Relaxed surfaces of Y3Pd2 (P4/mbm)

Miller indices refer to the conventional cell with roughly a = 7.8 Å, c = 3.9 Å. A slab's termination, or an adsorbate's site, needn't be the most stable one. Unless it was free, the lattice is the bulk crystal's, which may come from another functional.

A (100) slab (16 Pd and 24 Y atoms), relaxed in r2SCAN:
40
Lattice="4.0183 0 0 0 15.4872 0 0 0 30.7872" pbc="T T F"
Y 0 15.114 7.859
Pd 0 4.764 8.718
Y 2.009 2.552 8.993
Y 2.009 10.383 9.056
Pd 0 12.518 9.051
Y 2.009 6.642 9.906
Pd 0 0.911 10.346
Pd 0 8.778 10.415
Y 2.009 13.992 10.527
Y 0 4.061 11.371
Y 0 11.367 11.743
Pd 0 6.692 12.356
Y 2.009 1.445 12.573
Pd 0 14.514 12.599
Y 2.009 8.744 12.898
Y 2.009 5.085 14.046
Y 2.009 12.956 14.218
Pd 0 2.934 14.313
Pd 0 10.496 14.464
Y 0 0.195 15.231
Y 0 7.548 15.556
Pd 0 12.735 16.323
Pd 0 4.809 16.474
Y 2.009 10.274 16.569
Y 2.009 2.658 16.741
Y 2.009 14.487 17.889
Y 2.009 6.298 18.214
Pd 0 8.717 18.188
Pd 0 1.052 18.432
Y 0 11.864 19.044
Y 0 3.683 19.416
Y 2.009 9.239 20.26
Pd 0 6.832 20.441
Pd 0 14.452 20.373
Y 2.009 1.101 20.881
Pd 0 10.713 21.737
Y 2.009 12.848 21.732
Y 2.009 5.191 21.795
Pd 0 2.98 22.069
Y 0 8.117 22.929

A (100) slab (8 Pd and 12 Y atoms), relaxed in r2SCAN with the first 7 atoms held:
20
Lattice="4.0183 0 0 0 7.7436 0 0 0 29.7552" pbc="T T F"
Pd 0 6.712 12.554
Y 2.009 1.264 12.785
Y 2.009 5.135 14.13
Pd 0 2.84 14.362
Y 0 0 15.394
Pd 0 4.904 16.426
Y 2.009 2.608 16.657
Y 0 7.515 7.71
Pd 0 4.911 8.893
Y 2.009 2.624 8.987
Pd 0 0.998 10.329
Y 2.009 6.43 10.341
Y 0 3.821 11.553
Y 2.009 6.568 18.052
Pd 0 1.107 18.306
Y 0 3.926 19.219
Pd 0 6.8 20.296
Y 2.009 1.32 20.66
Y 2.009 5.24 21.69
Pd 0 3.131 21.86

A (210) slab (24 Pd and 36 Y atoms), relaxed in r2SCAN:
60
Lattice="4.0183 0 0 0 34.6305 0 0 0 25.6891" pbc="T T F"
Y 0 0.331 7.74
Y 2.009 31.79 8.023
Y 2.009 14.15 8.205
Y 2.009 10.273 8.562
Y 2.009 27.747 8.586
Y 0 5.204 9.068
Pd 0 29.841 9.089
Pd 0 8.21 9.24
Pd 0 12.32 9.2
Y 0 22.58 9.173
Pd 0 25.622 9.248
Pd 0 2.307 9.641
Pd 0 19.752 9.635
Pd 0 32.72 9.755
Pd 0 15.148 9.958
Y 2.009 17.372 10.249
Y 2.009 0.139 10.548
Y 2.009 7.388 11.124
Y 2.009 24.789 11.142
Y 2.009 30.49 11.224
Y 2.009 3.541 11.416
Y 0 10.262 11.383
Y 2.009 13.104 11.425
Y 2.009 20.795 11.433
Y 0 27.669 11.373
Pd 0 5.555 12.19
Pd 0 18.576 12.18
Pd 0 22.953 12.213
Pd 0 1.317 12.353
Y 0 15.584 12.845
Y 0 32.899 12.845
Pd 0 29.85 13.336
Pd 0 8.215 13.476
Pd 0 12.591 13.509
Pd 0 25.613 13.499
Y 0 3.498 14.316
Y 2.009 10.373 14.256
Y 2.009 18.064 14.264
Y 0 20.905 14.306
Y 2.009 27.627 14.273
Y 2.009 0.677 14.465
Y 2.009 6.378 14.547
Y 2.009 23.78 14.565
Y 2.009 31.029 15.141
Y 2.009 13.795 15.441
Pd 0 16.019 15.731
Pd 0 33.078 15.934
Pd 0 28.86 16.048
Pd 0 11.416 16.054
Pd 0 5.545 16.441
Pd 0 22.957 16.449
Y 0 8.587 16.516
Pd 0 18.847 16.49
Pd 0 1.326 16.6
Y 0 25.964 16.621
Y 2.009 3.42 17.103
Y 2.009 20.895 17.128
Y 2.009 17.018 17.485
Y 2.009 34.008 17.666
Y 0 30.837 17.949

A (201) slab (16 Pd and 24 Y atoms), relaxed in r2SCAN:
40
Lattice="7.7436 0 0 0 11.1602 0 0 0 25.1507" pbc="T T F"
Pd 5.065 3.577 7.883
Pd 6.551 9.157 7.883
Y 5.137 0.598 8.08
Y 6.479 6.178 8.08
Y 0.061 2.907 8.342
Y 3.811 8.487 8.342
Y 2.681 5.211 8.995
Y 1.191 10.791 8.995
Pd 2.832 2.153 9.161
Pd 1.04 7.733 9.161
Pd 6.742 0.893 10.391
Pd 4.873 6.473 10.391
Y 5.192 3.376 10.654
Y 6.424 8.956 10.654
Y 3.833 0.12 11.189
Y 0.039 5.7 11.189
Y 1.308 2.498 11.63
Y 2.564 8.078 11.63
Pd 2.865 5.072 11.904
Pd 1.007 10.652 11.904
Pd 6.737 3.816 13.246
Pd 4.879 9.397 13.246
Y 6.436 0.81 13.521
Y 5.18 6.39 13.521
Y 3.91 3.188 13.962
Y 7.705 8.768 13.962
Y 1.32 5.512 14.496
Y 2.552 11.092 14.496
Pd 1.001 2.415 14.759
Pd 2.87 7.995 14.759
Pd 4.911 1.155 15.989
Pd 6.704 6.735 15.989
Y 6.553 3.677 16.156
Y 5.062 9.257 16.156
Y 7.682 0.401 16.809
Y 3.933 5.981 16.809
Y 2.607 2.71 17.071
Y 1.265 8.29 17.071
Pd 1.193 5.311 17.267
Pd 2.679 10.891 17.267

A (310) slab (20 Pd and 30 Y atoms), relaxed in r2SCAN with the first 14 atoms held:
50
Lattice="4.0183 0 0 0 24.4874 0 0 0 26.2383" pbc="T T F"
Y 2.009 16.767 11.096
Pd 0 4.816 11.242
Pd 0 7.427 12.547
Y 2.009 19.964 12.694
Y 2.009 24.062 12.745
Pd 0 11.672 13.038
Y 0 2.449 13.119
Y 0 14.692 13.119
Pd 0 17.713 13.2
Y 2.009 5.323 13.493
Y 2.009 9.421 13.544
Pd 0 21.958 13.691
Pd 0 0.081 14.996
Y 2.009 12.618 15.143
Y 2.009 9.858 7.845
Y 2.009 13.67 7.829
Pd 0 22.102 7.977
Y 0 4.858 8.105
Y 0 16.853 8.252
Pd 0 1.997 8.359
Pd 0 7.798 8.49
Y 2.009 24.207 8.578
Pd 0 11.861 8.701
Y 2.009 20.042 8.784
Pd 0 14.555 9.83
Y 2.009 2.865 10.259
Y 2.009 6.851 10.302
Pd 0 18.885 10.48
Pd 0 0.533 10.733
Y 0 9.776 10.667
Y 0 22.095 10.711
Y 2.009 12.642 11.072
Y 2.009 16.743 15.166
Pd 0 4.364 15.506
Y 0 7.29 15.528
Y 0 19.609 15.571
Pd 0 10.5 15.758
Y 2.009 22.534 15.937
Y 2.009 2.032 15.979
Pd 0 14.83 16.408
Y 2.009 9.343 17.454
Pd 0 17.523 17.537
Y 2.009 5.178 17.661
Pd 0 21.586 17.748
Pd 0 2.9 17.88
Y 0 12.532 17.986
Y 0 0.039 18.133
Pd 0 7.283 18.261
Y 2.009 15.715 18.41
Y 2.009 19.527 18.394

A (110) slab (12 Pd and 18 Y atoms), relaxed in r2SCAN:
30
Lattice="4.0183 0 0 0 10.9511 0 0 0 31.7267" pbc="T T F"
Y 0 10.727 7.803
Y 2.009 2.661 8.843
Pd 0 8.315 9.073
Y 2.009 6.335 10.132
Pd 0 1.251 10.327
Pd 0 4.159 10.406
Y 2.009 9.88 10.514
Pd 0 8.158 11.859
Y 2.009 2.818 12.267
Y 0 5.57 13.041
Y 0 0.074 13.125
Y 2.009 8.273 14.068
Pd 0 2.811 14.427
Y 2.009 0.993 15.863
Y 2.009 4.639 15.863
Pd 0 6.844 15.863
Pd 0 9.733 15.863
Pd 0 2.811 17.299
Y 2.009 8.273 17.658
Y 0 0.074 18.602
Y 0 5.57 18.686
Y 2.009 2.818 19.46
Pd 0 8.158 19.868
Y 2.009 9.88 21.213
Pd 0 4.159 21.32
Pd 0 1.251 21.399
Y 2.009 6.335 21.595
Pd 0 8.315 22.654
Y 2.009 2.661 22.884
Y 0 10.727 23.923

A (211) slab (32 Pd and 48 Y atoms), relaxed in r2SCAN:
80
Lattice="11.1602 0 0 -5.373 16.4605 0 0 0 25.7931" pbc="T T F"
Y 11.022 0.176 7.726
Y -0.08 7.329 8.715
Pd 3.572 3.369 8.807
Y 2.517 15.488 8.761
Y 8.577 4.579 8.861
Pd 7.922 7.378 8.925
Pd 6.459 11.619 8.921
Pd -0.5 15.593 8.871
Y 3.496 11.485 8.983
Y 0.213 12.783 8.956
Y 5.169 5.858 9.058
Y -3.145 14.068 9.126
Pd 9.194 1.706 9.152
Y 0.604 3.312 9.222
Pd 5.022 14.164 9.228
Pd 0.873 10.055 9.344
Y 6.102 2.053 9.391
Y -2.128 10.198 9.539
Pd 2.159 5.758 9.551
Y 2.851 0.886 10.065
Y 5.849 9.151 10.23
Y 2.561 8.198 11.038
Pd 6.589 4.329 11.058
Y 5.415 16.344 11.134
Pd -1.766 12.556 11.18
Pd 7.752 0.282 11.272
Pd -0.532 8.448 11.333
Y 3.449 4.055 11.533
Y 8.112 6.867 11.616
Y 6.266 12.362 11.6
Y 3.028 13.699 11.591
Y -0.167 15.144 11.591
Y 0.195 5.559 11.71
Pd 5.086 6.738 11.783
Pd 3.76 10.826 11.751
Pd -3.169 14.993 11.874
Pd 0.902 2.58 11.951
Y 9.072 2.93 12.015
Y 0.685 11.122 12.077
Y 5.87 1.908 12.843
Y -2.562 10.1 12.95
Y 2.623 0.886 13.716
Y 5.396 9.078 13.779
Pd 2.406 9.429 13.842
Pd 1.104 13.476 13.919
Pd 10.708 1.183 14.042
Pd 9.383 5.27 14.01
Y 3.112 6.45 14.083
Y 6.356 5.141 14.177
Y -1.898 13.324 14.202
Y 6.067 14.77 14.202
Y 2.829 16.107 14.193
Y -0.141 7.954 14.26
Pd 3.84 3.56 14.46
Pd 6.716 11.726 14.521
Pd -0.299 15.913 14.613
Pd 7.879 7.679 14.735
Y 3.68 12.125 14.659
Y 0.747 3.81 14.755
Y 8.619 2.857 15.563
Y 0.457 11.122 15.728
Pd 1.149 6.251 16.243
Y 5.436 1.81 16.254
Pd 2.435 1.954 16.449
Y -2.794 9.956 16.402
Y 2.704 8.697 16.571
Pd 5.274 10.303 16.641
Pd 4.074 14.305 16.566
Y -1.861 6.15 16.735
Y 1.08 14.401 16.667
Y 10.972 0.524 16.81
Y -2.278 15.686 16.837
Pd 8.01 0.389 16.873
Pd 6.546 4.631 16.868
Y 5.891 7.429 16.932
Pd -1.566 12.876 16.922
Pd -0.264 8.639 16.986
Y 6.578 12.98 17.033
Y 3.388 4.679 17.078
Y 3.447 11.832 18.067

A (001) slab (12 Pd and 18 Y atoms), relaxed in r2SCAN with the first 10 atoms held:
30
Lattice="7.7436 0 0 0 7.7436 0 0 0 25.3457" pbc="T T F"
Y 2.608 1.264 11.668
Y 6.48 2.608 11.668
Y 1.264 5.135 11.668
Y 5.135 6.48 11.668
Y 0 0 13.677
Pd 4.904 1.032 13.677
Pd 1.032 2.84 13.677
Y 3.872 3.872 13.677
Pd 6.712 4.904 13.677
Pd 2.84 6.712 13.677
Y 2.566 1.306 7.838
Y 6.438 2.566 7.838
Y 1.306 5.178 7.838
Y 5.178 6.438 7.838
Pd 4.894 1.022 9.536
Pd 1.022 2.849 9.536
Pd 6.721 4.894 9.536
Pd 2.849 6.721 9.536
Y 0 0 9.703
Y 3.872 3.872 9.703
Y 2.589 1.283 15.755
Y 6.461 2.589 15.755
Y 1.283 5.155 15.755
Y 5.155 6.461 15.755
Pd 4.896 1.024 17.534
Pd 1.024 2.848 17.534
Pd 6.72 4.896 17.534
Pd 2.848 6.72 17.534
Y 0 0 17.908
Y 3.872 3.872 17.908

A (111) slab (32 Pd and 48 Y atoms), relaxed in r2SCAN:
80
Lattice="8.7241 0 0 -3.7016 17.0511 0 0 0 28.2582" pbc="T T F"
Pd 4.189 1.895 7.929
Pd -1.268 16.817 7.945
Y 1.411 2.446 8.403
Y -0.44 10.84 8.451
Pd -0.88 4.311 8.602
Pd -2.734 12.657 8.559
Y 6.709 1.421 9
Y 4.851 9.923 9.05
Y -0.19 14.438 8.963
Y 1.58 5.981 9.093
Y 4.733 4.253 9.429
Y 6.974 7.11 9.535
Y 3.059 12.923 9.549
Y -3.381 15.706 9.451
Pd 4.061 7.239 9.95
Pd 2.319 15.746 9.978
Y 3.603 0.589 10.416
Y 1.793 9.142 10.663
Pd 0.658 11.986 10.728
Pd 0.523 1.169 10.807
Pd 2.36 3.524 10.844
Pd -1.281 9.621 10.768
Y -0.585 3.929 11.298
Y -2.295 12.441 11.262
Pd 5.857 5.8 11.908
Pd 4.058 14.329 11.955
Y 1.038 14.438 12.347
Y 6.985 0.175 12.367
Y 2.893 5.909 12.403
Y 5.169 8.726 12.392
Y -0.292 7.228 12.638
Y 4.972 2.976 12.653
Y 3.219 11.561 12.656
Y -2.124 15.777 12.656
Pd 4.04 0.254 13.425
Y 1.686 2.11 13.415
Pd 2.2 8.785 13.439
Y -0.109 10.671 13.446
Pd 7.512 2.579 14.123
Pd 0.606 4.822 14.108
Pd -1.168 13.408 14.136
Pd 5.738 11.164 14.15
Y 6.452 5.315 14.813
Pd 4.143 7.201 14.819
Y 4.657 13.876 14.844
Pd 2.303 15.733 14.834
Y 8.467 0.209 15.602
Y 3.124 4.425 15.602
Y 6.635 8.759 15.62
Y 1.371 13.01 15.605
Y 5.306 1.548 15.912
Y 1.175 7.261 15.867
Y 3.451 10.077 15.855
Y -0.641 15.811 15.891
Pd 2.285 1.657 16.304
Pd 0.486 10.187 16.351
Y -0.085 3.545 16.996
Y -1.796 12.057 16.96
Pd 3.983 12.462 17.414
Pd 5.686 4 17.531
Pd -1.1 6.365 17.491
Pd -2.904 14.817 17.451
Y 4.551 6.844 17.595
Y 2.74 15.397 17.842
Pd 4.024 0.241 18.28
Pd 2.282 8.747 18.308
Y 3.284 3.063 18.709
Y -0.631 8.876 18.723
Y 1 0.28 18.807
Y 1.61 11.734 18.83
Y 1.493 6.063 19.208
Y 4.764 10.006 19.165
Y 6.534 1.548 19.296
Y -0.365 14.565 19.259
Pd 0.353 3.329 19.699
Pd -1.5 11.675 19.656
Y 6.784 5.146 19.807
Y 4.932 13.54 19.856
Pd 2.154 14.091 20.329
Pd 3.91 16.22 20.313

A (221) slab (20 Pd and 30 Y atoms), relaxed in r2SCAN:
50
Lattice="10.9511 0 0 5.4756 9.7246 0 0 0 26.6127" pbc="T T F"
Pd 8.033 4.128 7.903
Y 6.776 6.849 8.12
Y 8.256 1.28 8.591
Y 5.342 3.542 8.6
Y 10.941 3.766 8.611
Pd 15.314 8.346 9.039
Pd 12.356 8.458 9.097
Y 13.836 5.899 9.385
Pd 2.701 2.936 9.649
Y 4.523 0.375 9.894
Y 0.877 0.484 9.89
Pd 8.124 7.833 10.341
Y 8.076 4.593 10.632
Pd 6.671 1.984 10.872
Pd 9.707 2.148 10.868
Y 10.83 6.857 10.946
Y 5.541 6.928 11.276
Y 13.672 9.007 11.482
Y 11.938 3.709 11.986
Pd 2.737 1.154 12.117
Y 4.554 3.643 12.129
Pd 13.69 6.157 12.188
Pd 9.638 5.328 13.198
Y 8.287 8.076 13.159
Y 5.476 0.475 13.306
Y 10.951 0.475 13.306
Pd 6.789 5.347 13.415
Y 8.14 2.6 13.454
Pd 2.737 4.518 14.425
Y 11.872 7.033 14.484
Pd 13.689 9.522 14.496
Y 4.489 6.967 14.626
Y 2.754 1.668 15.131
Y 10.885 3.747 15.337
Y 5.597 3.819 15.667
Pd 6.72 8.527 15.745
Pd 9.756 8.692 15.74
Y 8.351 6.083 15.98
Pd 8.303 2.842 16.272
Y 10.074 0.467 16.722
Y 6.428 0.576 16.719
Pd 13.725 7.74 16.963
Y 13.542 4.776 17.227
Pd 4.071 2.218 17.515
Pd 12.063 2.33 17.574
Y 5.485 6.91 18.002
Y 11.084 7.133 18.012
Y 8.171 9.396 18.022
Y 9.651 3.827 18.493
Pd 8.394 6.547 18.709

A (301) slab (40 Pd and 60 Y atoms), relaxed in r2SCAN:
100
Lattice="14.3277 0 0 0 15.4872 0 0 0 26.2042" pbc="T T F"
Y 3.582 7.44 7.838
Y 1.042 10.182 7.931
Y 1.094 2.589 7.956
Pd 12.938 1.148 8.138
Pd 12.779 8.955 8.121
Y 12.276 3.884 8.681
Y 12.331 11.755 8.73
Pd 2.696 12.466 8.73
Pd 2.639 4.988 8.783
Y 9.974 1.167 8.885
Y 0.285 6.564 8.904
Y 9.934 9.093 8.893
Y 0.552 14.401 8.915
Pd 7.453 2.665 9.137
Pd 7.392 10.454 9.199
Pd 11.651 6.686 9.629
Y 6.717 15.443 9.635
Y 4.524 2.91 9.688
Pd 11.835 14.475 9.693
Y 6.753 7.724 9.837
Y 4.457 10.378 9.827
Y 9.191 5.016 9.909
Pd 2.028 8.665 9.994
Y 9.195 12.848 9.996
Pd 2.073 1.185 10.119
Pd 6.243 12.659 10.661
Pd 6.33 4.927 10.77
Y 13.305 1.346 10.899
Y 13.181 9.086 10.873
Y 3.664 14.23 10.916
Pd 10.718 2.823 11.037
Y 1.312 3.939 11.033
Y 1.309 11.6 10.963
Y 3.728 6.513 11.124
Pd 10.721 10.648 11.108
Pd 0.757 6.783 11.782
Pd 0.811 14.498 11.761
Y 7.698 2.477 11.905
Pd 5.117 1.049 11.953
Y 12.506 5.127 11.981
Y 10.107 7.67 12.005
Y 7.745 10.308 11.98
Y 12.563 12.926 12.035
Y 10.15 15.474 12.069
Pd 5.252 8.776 12.305
Pd 9.577 4.825 12.768
Pd 9.608 12.658 12.859
Y 6.994 14.212 12.952
Y 2.297 1.287 13.087
Y 4.669 3.872 13.102
Y 7.041 6.457 13.117
Y 4.669 11.615 13.102
Y 2.344 9.019 13.252
Pd 14.058 10.572 13.345
Pd 14.089 2.918 13.436
Pd 4.086 14.455 13.899
Y 13.516 7.757 14.135
Y 13.559 0.074 14.199
Y 11.16 2.617 14.223
Y 11.103 10.305 14.169
Y 1.594 12.923 14.224
Y 1.641 5.267 14.299
Pd 4.221 6.694 14.251
Pd 8.581 0.96 14.422
Pd 8.527 8.733 14.443
Y 5.61 1.23 15.08
Pd 12.945 12.583 15.096
Y 8.027 3.805 15.171
Pd 12.948 4.92 15.167
Y 8.03 11.631 15.242
Y 10.361 6.398 15.305
Y 5.675 9.001 15.288
Y 10.485 14.145 15.331
Pd 3.008 2.816 15.434
Pd 3.095 10.572 15.543
Pd 7.266 6.559 16.085
Y 0.143 10.383 16.208
Pd 7.31 14.566 16.21
Y 0.147 2.728 16.295
Y 2.585 0.02 16.367
Y 4.881 12.853 16.377
Y 4.814 4.834 16.516
Pd 11.831 8.755 16.511
Pd 12.015 1.057 16.575
Y 2.621 7.788 16.57
Pd 1.946 12.777 17.005
Pd 1.885 5.079 17.067
Y 9.053 1.179 17.3
Y 13.692 6.576 17.319
Y 8.786 8.83 17.29
Y 13.732 14.138 17.311
Pd 6.699 2.756 17.421
Y 11.39 3.86 17.523
Pd 6.642 10.765 17.474
Y 11.335 11.476 17.474
Pd 10.728 6.596 18.067
Pd 10.887 14.276 18.083
Y 8.245 5.154 18.249
Y 8.296 13.049 18.273
Y 5.757 0.303 18.366

A (101) slab (12 Pd and 18 Y atoms), relaxed in r2SCAN with the first 12 atoms held:
30
Lattice="7.7436 0 0 0 8.7241 0 0 0 25.8934" pbc="T T F"
Y 2.608 3.898 11.11
Pd 6.712 8.054 11.217
Y 3.872 7.138 11.692
Pd 1.032 6.222 12.167
Y 5.135 1.655 12.274
Y 1.264 0.461 12.893
Pd 4.904 4.618 13
Y 0 3.702 13.475
Pd 2.84 2.786 13.951
Y 6.48 6.942 14.057
Y 2.608 5.749 14.677
Pd 6.712 1.181 14.783
Pd 6.586 5.975 7.956
Y 4.009 4.726 8.072
Pd 1.136 4.482 8.742
Y 5.172 8.305 8.823
Y 1.229 7.191 9.428
Pd 4.96 2.552 9.585
Y 0.103 1.909 9.698
Pd 2.846 0.797 10.366
Y 6.444 5.005 10.525
Y 3.877 0.223 15.156
Y 5.102 3.423 15.771
Pd 1.024 8.061 15.875
Y 1.41 2.297 16.338
Pd 4.972 6.479 16.53
Y 7.709 5.456 17.094
Pd 2.751 4.717 17.296
Y 6.461 0.049 17.357
Y 2.742 7.455 17.969

A (001) slab (24 Pd and 36 Y atoms), relaxed in r2SCAN:
60
Lattice="7.7436 0 0 0 15.4872 0 0 0 27.3549" pbc="T T F"
Y 2.693 8.86 7.947
Y 6.458 10.323 7.943
Y 1.286 12.908 7.943
Y 5.051 14.371 7.947
Y 0.133 0.474 9.421
Y 3.872 3.872 9.382
Y 7.611 7.27 9.421
Pd 1.055 10.483 9.48
Pd 6.688 12.748 9.48
Pd 4.978 1.152 9.741
Pd 2.766 6.592 9.741
Pd 4.906 8.69 9.654
Y 3.872 11.615 9.742
Pd 2.838 14.541 9.654
Pd 1.118 3.102 9.877
Pd 6.626 4.642 9.877
Y 6.558 10.19 11.514
Y 1.186 13.041 11.514
Y 2.512 8.843 11.551
Y 5.231 14.388 11.551
Y 2.601 1.451 11.718
Y 5.143 6.293 11.718
Y 6.433 2.63 11.814
Y 1.311 5.113 11.814
Y 3.872 11.615 13.434
Pd 1.037 10.589 13.498
Pd 6.706 12.642 13.498
Pd 4.882 8.742 13.564
Pd 2.862 14.489 13.564
Y 0 0 13.677
Y 0 7.744 13.677
Pd 4.882 0.998 13.791
Pd 2.862 6.745 13.791
Pd 1.037 2.845 13.857
Y 3.872 3.872 13.921
Pd 6.706 4.898 13.857
Y 6.433 10.374 15.541
Y 1.311 12.857 15.541
Y 2.601 9.194 15.637
Y 5.143 14.037 15.637
Y 2.512 1.1 15.804
Y 6.558 2.446 15.84
Y 1.186 5.297 15.84
Y 5.231 6.644 15.804
Pd 1.118 10.846 17.478
Pd 6.626 12.385 17.478
Y 3.872 3.872 17.613
Pd 4.978 8.896 17.614
Pd 2.766 14.335 17.614
Pd 4.906 0.947 17.701
Pd 2.838 6.797 17.701
Pd 1.055 2.74 17.875
Pd 6.688 5.004 17.875
Y 0.133 8.217 17.934
Y 7.611 15.013 17.934
Y 3.872 11.615 17.973
Y 2.693 1.117 19.408
Y 6.458 2.579 19.412
Y 1.286 5.164 19.412
Y 5.051 6.627 19.408
